Relaxed structures from a DFT study of AlHBr2 adsorbed on Al/Sc-terminated Al3Sc(111)

They can include metastable forms and reference structures, such as a clean host or a free molecule. Learned potentials proposed many of the starting structures, and made any amorphous part.

A slab (Al49Br2HSc16), relaxed in rev-vdW-DF2 with the first 32 atoms held:
68
Lattice="11.5808 0 0 -5.7904 10.0292 0 0 0 25" pbc="T T F"
Sc 0 0 6
Al 2.895 0 6
Sc 5.79 0 6
Al 8.686 0 6
Al -1.448 2.507 6
Al 1.448 2.507 6
Al 4.343 2.507 6
Al 7.238 2.507 6
Sc -2.895 5.015 6
Al 0 5.015 6
Sc 2.895 5.015 6
Al 5.79 5.015 6
Al -4.343 7.522 6
Al -1.448 7.522 6
Al 1.448 7.522 6
Al 4.343 7.522 6
Al 1.448 0.836 8.364
Al 4.343 0.836 8.364
Al 7.238 0.836 8.364
Al 10.133 0.836 8.364
Sc 0 3.343 8.364
Al 2.895 3.343 8.364
Sc 5.79 3.343 8.364
Al 8.686 3.343 8.364
Al -1.448 5.85 8.364
Al 1.448 5.85 8.364
Al 4.343 5.85 8.364
Al 7.238 5.85 8.364
Sc -2.895 8.358 8.364
Al 0 8.358 8.364
Sc 2.895 8.358 8.364
Al 5.79 8.358 8.364
Sc 2.887 1.671 10.704
Sc 8.673 1.68 10.724
Al -1.45 4.167 10.739
Al -2.907 6.711 10.745
Sc 0.01 6.679 10.733
Sc 5.798 6.693 10.699
Al 1.437 9.222 10.737
Al -0.006 1.721 10.776
Al 5.771 1.688 10.805
Al 1.44 4.164 10.774
Al 4.344 4.179 10.804
Al 7.19 4.164 10.768
Al 2.915 6.695 10.764
Al -4.31 9.18 10.771
Al -1.463 9.186 10.818
Al 4.309 9.181 10.77
Al 1.505 7.634 13.025
Sc 0.009 0.013 13.053
Al -0.105 4.941 13.104
Sc 8.656 5.021 13.051
Al 1.423 2.515 13.245
Al 4.326 2.561 13.227
Al 7.2 2.579 13.2
Sc 2.838 5.068 13.199
Al -1.491 7.507 13.181
Al -4.331 7.553 13.238
Al 4.375 7.565 13.197
Al -2.93 10.028 13.226
Al 2.947 10 13.182
Sc 5.801 0.001 13.259
Al 10.123 2.522 13.283
Al 5.759 5.02 13.252
Al -0.231 7.846 15.483
Br 1.696 6.119 15.614
Br 6.279 0.083 15.998
H -1.035 7.375 16.767

A slab (Al49Br2HSc16), relaxed in rev-vdW-DF2 with the first 32 atoms held:
68
Lattice="11.5808 0 0 -5.7904 10.0292 0 0 0 25" pbc="T T F"
Sc 0 0 6
Al 2.895 0 6
Sc 5.79 0 6
Al 8.686 0 6
Al -1.448 2.507 6
Al 1.448 2.507 6
Al 4.343 2.507 6
Al 7.238 2.507 6
Sc -2.895 5.015 6
Al 0 5.015 6
Sc 2.895 5.015 6
Al 5.79 5.015 6
Al -4.343 7.522 6
Al -1.448 7.522 6
Al 1.448 7.522 6
Al 4.343 7.522 6
Al 1.448 0.836 8.364
Al 4.343 0.836 8.364
Al 7.238 0.836 8.364
Al 10.133 0.836 8.364
Sc 0 3.343 8.364
Al 2.895 3.343 8.364
Sc 5.79 3.343 8.364
Al 8.686 3.343 8.364
Al -1.448 5.85 8.364
Al 1.448 5.85 8.364
Al 4.343 5.85 8.364
Al 7.238 5.85 8.364
Sc -2.895 8.358 8.364
Al 0 8.358 8.364
Sc 2.895 8.358 8.364
Al 5.79 8.358 8.364
Sc 2.888 1.678 10.725
Sc 8.681 1.672 10.719
Al 4.349 4.166 10.749
Sc -0.01 6.689 10.718
Al 4.317 9.193 10.749
Al -0.004 1.711 10.769
Al 5.785 1.712 10.776
Al -1.429 4.169 10.763
Al 1.414 4.174 10.763
Al 7.223 4.161 10.754
Al -2.897 6.717 10.762
Al 2.891 6.73 10.782
Sc 5.79 6.671 10.763
Al -4.328 9.183 10.762
Al -1.486 9.177 10.776
Al 1.461 9.186 10.767
Sc 5.78 0.01 13.065
Sc 11.569 0.013 13.059
Sc 2.881 5.027 13.075
Sc 8.675 5.026 13.059
Al -1.438 2.535 13.246
Al 1.405 2.518 13.242
Al 4.364 2.535 13.211
Al 7.226 2.517 13.234
Al -0.024 4.994 13.233
Al -4.32 7.577 13.197
Al 1.425 7.558 13.244
Al 4.316 7.567 13.185
Al 2.876 10.005 13.237
Al 5.781 4.949 13.302
Al -1.477 7.542 13.265
Al -2.911 10.021 13.258
H 2.897 4.861 15.101
Al 3.829 6.204 15.453
Br 5.992 5.418 16.139
Br 2.929 7.567 17.058

A slab (Al49Br2HSc16), relaxed in rev-vdW-DF2 with the first 32 atoms held:
68
Lattice="11.5808 0 0 -5.7904 10.0292 0 0 0 25" pbc="T T F"
Sc 0 0 6
Al 2.895 0 6
Sc 5.79 0 6
Al 8.686 0 6
Al -1.448 2.507 6
Al 1.448 2.507 6
Al 4.343 2.507 6
Al 7.238 2.507 6
Sc -2.895 5.015 6
Al 0 5.015 6
Sc 2.895 5.015 6
Al 5.79 5.015 6
Al -4.343 7.522 6
Al -1.448 7.522 6
Al 1.448 7.522 6
Al 4.343 7.522 6
Al 1.448 0.836 8.364
Al 4.343 0.836 8.364
Al 7.238 0.836 8.364
Al 10.133 0.836 8.364
Sc 0 3.343 8.364
Al 2.895 3.343 8.364
Sc 5.79 3.343 8.364
Al 8.686 3.343 8.364
Al -1.448 5.85 8.364
Al 1.448 5.85 8.364
Al 4.343 5.85 8.364
Al 7.238 5.85 8.364
Sc -2.895 8.358 8.364
Al 0 8.358 8.364
Sc 2.895 8.358 8.364
Al 5.79 8.358 8.364
Sc 8.668 1.672 10.707
Al 1.438 4.193 10.725
Al 7.214 4.156 10.749
Sc -0.002 6.689 10.733
Sc 5.779 6.676 10.71
Al -1.45 9.18 10.726
Al -0.019 1.689 10.789
Sc 2.874 1.664 10.76
Al 5.786 1.691 10.752
Al 4.375 4.147 10.793
Al -1.419 4.165 10.766
Al -2.9 6.721 10.767
Al 2.894 6.72 10.76
Al -4.334 9.176 10.793
Al 1.483 9.171 10.758
Al 4.332 9.192 10.789
Sc 8.683 5.011 13.048
Sc 0.019 10.018 13.04
Al 1.398 2.626 13.132
Sc 2.904 5.027 13.085
Sc 0.009 0.015 13.178
Al 4.308 2.424 13.215
Al 7.196 2.524 13.218
Al 10.102 2.545 13.183
Al 5.837 5.068 13.218
Al -4.319 7.497 13.176
Al 1.474 7.557 13.245
Al 4.317 7.555 13.206
Al -2.805 9.938 13.172
Al 2.88 10.012 13.239
Al -0.02 4.994 13.253
Al -1.454 7.523 13.272
H 2.823 5.055 15.124
Al 4.27 4.208 15.236
Br 1.404 0.794 15.302
Br 5.043 3.721 17.31

A slab (Al49Br2HSc16), relaxed in rev-vdW-DF2 with the first 32 atoms held:
68
Lattice="11.5808 0 0 -5.7904 10.0292 0 0 0 25" pbc="T T F"
Sc 0 0 6
Al 2.895 0 6
Sc 5.79 0 6
Al 8.686 0 6
Al -1.448 2.507 6
Al 1.448 2.507 6
Al 4.343 2.507 6
Al 7.238 2.507 6
Sc -2.895 5.015 6
Al 0 5.015 6
Sc 2.895 5.015 6
Al 5.79 5.015 6
Al -4.343 7.522 6
Al -1.448 7.522 6
Al 1.448 7.522 6
Al 4.343 7.522 6
Al 1.448 0.836 8.364
Al 4.343 0.836 8.364
Al 7.238 0.836 8.364
Al 10.133 0.836 8.364
Sc 0 3.343 8.364
Al 2.895 3.343 8.364
Sc 5.79 3.343 8.364
Al 8.686 3.343 8.364
Al -1.448 5.85 8.364
Al 1.448 5.85 8.364
Al 4.343 5.85 8.364
Al 7.238 5.85 8.364
Sc -2.895 8.358 8.364
Al 0 8.358 8.364
Sc 2.895 8.358 8.364
Al 5.79 8.358 8.364
Sc 2.89 1.672 10.724
Al 5.773 1.694 10.749
Sc 8.679 1.683 10.738
Al -1.42 4.168 10.747
Al 4.343 4.169 10.745
Sc -0.003 6.689 10.727
Al -0.003 1.701 10.768
Al 1.408 4.162 10.767
Al 7.202 4.162 10.765
Al -2.902 6.715 10.755
Al 2.893 6.725 10.768
Sc 5.785 6.679 10.762
Al -4.326 9.18 10.767
Al -1.481 9.176 10.77
Al 1.47 9.187 10.768
Al 4.308 9.179 10.777
Sc -2.886 5.018 13.048
Sc 0 0.008 13.068
Sc 5.786 0.012 13.056
Sc 2.888 5.022 13.051
Al -1.396 2.532 13.232
Al 4.365 2.54 13.198
Al 7.217 2.511 13.187
Al 0.007 4.982 13.226
Al -4.301 7.566 13.218
Al -1.46 7.558 13.238
Al 4.296 7.562 13.247
Al 2.884 10.015 13.248
Al 1.437 2.52 13.265
Al 5.759 5.017 13.332
Al 1.458 7.551 13.258
Al -2.899 10.012 13.252
H -2.812 5.191 15.068
Al 7.728 3.94 15.445
Br 5.73 5.025 16.198
Br 8.494 2.437 16.996

A slab (Al49Br2HSc16), relaxed in rev-vdW-DF2 with the first 32 atoms held:
68
Lattice="11.5808 0 0 -5.7904 10.0292 0 0 0 25" pbc="T T F"
Sc 0 0 6
Al 2.895 0 6
Sc 5.79 0 6
Al 8.686 0 6
Al -1.448 2.507 6
Al 1.448 2.507 6
Al 4.343 2.507 6
Al 7.238 2.507 6
Sc -2.895 5.015 6
Al 0 5.015 6
Sc 2.895 5.015 6
Al 5.79 5.015 6
Al -4.343 7.522 6
Al -1.448 7.522 6
Al 1.448 7.522 6
Al 4.343 7.522 6
Al 1.448 0.836 8.364
Al 4.343 0.836 8.364
Al 7.238 0.836 8.364
Al 10.133 0.836 8.364
Sc 0 3.343 8.364
Al 2.895 3.343 8.364
Sc 5.79 3.343 8.364
Al 8.686 3.343 8.364
Al -1.448 5.85 8.364
Al 1.448 5.85 8.364
Al 4.343 5.85 8.364
Al 7.238 5.85 8.364
Sc -2.895 8.358 8.364
Al 0 8.358 8.364
Sc 2.895 8.358 8.364
Al 5.79 8.358 8.364
Sc 2.891 1.667 10.715
Al -1.431 4.191 10.738
Sc -0.003 6.688 10.714
Sc 5.794 6.678 10.71
Al 1.453 9.18 10.749
Al 0.012 1.665 10.758
Al 5.786 1.698 10.768
Sc 8.696 1.692 10.767
Al 1.408 4.158 10.771
Al 4.373 4.154 10.767
Al 7.207 4.167 10.754
Al -2.899 6.725 10.766
Al 2.894 6.716 10.773
Al -4.338 9.18 10.783
Al -1.479 9.178 10.775
Al 4.333 9.184 10.791
Sc 8.675 5.009 13.049
Sc 2.891 4.994 13.053
Al 2.881 9.918 13.117
Sc 0.002 10.016 13.088
Al 1.434 2.538 13.177
Al 7.159 2.522 13.167
Al -1.396 2.558 13.241
Al -0.01 5 13.22
Al 5.775 4.975 13.249
Al -4.3 7.509 13.204
Al 1.46 7.508 13.242
Al 4.317 7.453 13.211
Al -2.86 9.972 13.198
Sc 5.792 10.002 13.216
Al 4.345 2.509 13.267
Al -1.458 7.516 13.268
H 9.691 2.544 14.995
Al 9.526 0.866 15.375
Br 0.15 0.135 16.004
Br 8.048 0.635 17.108
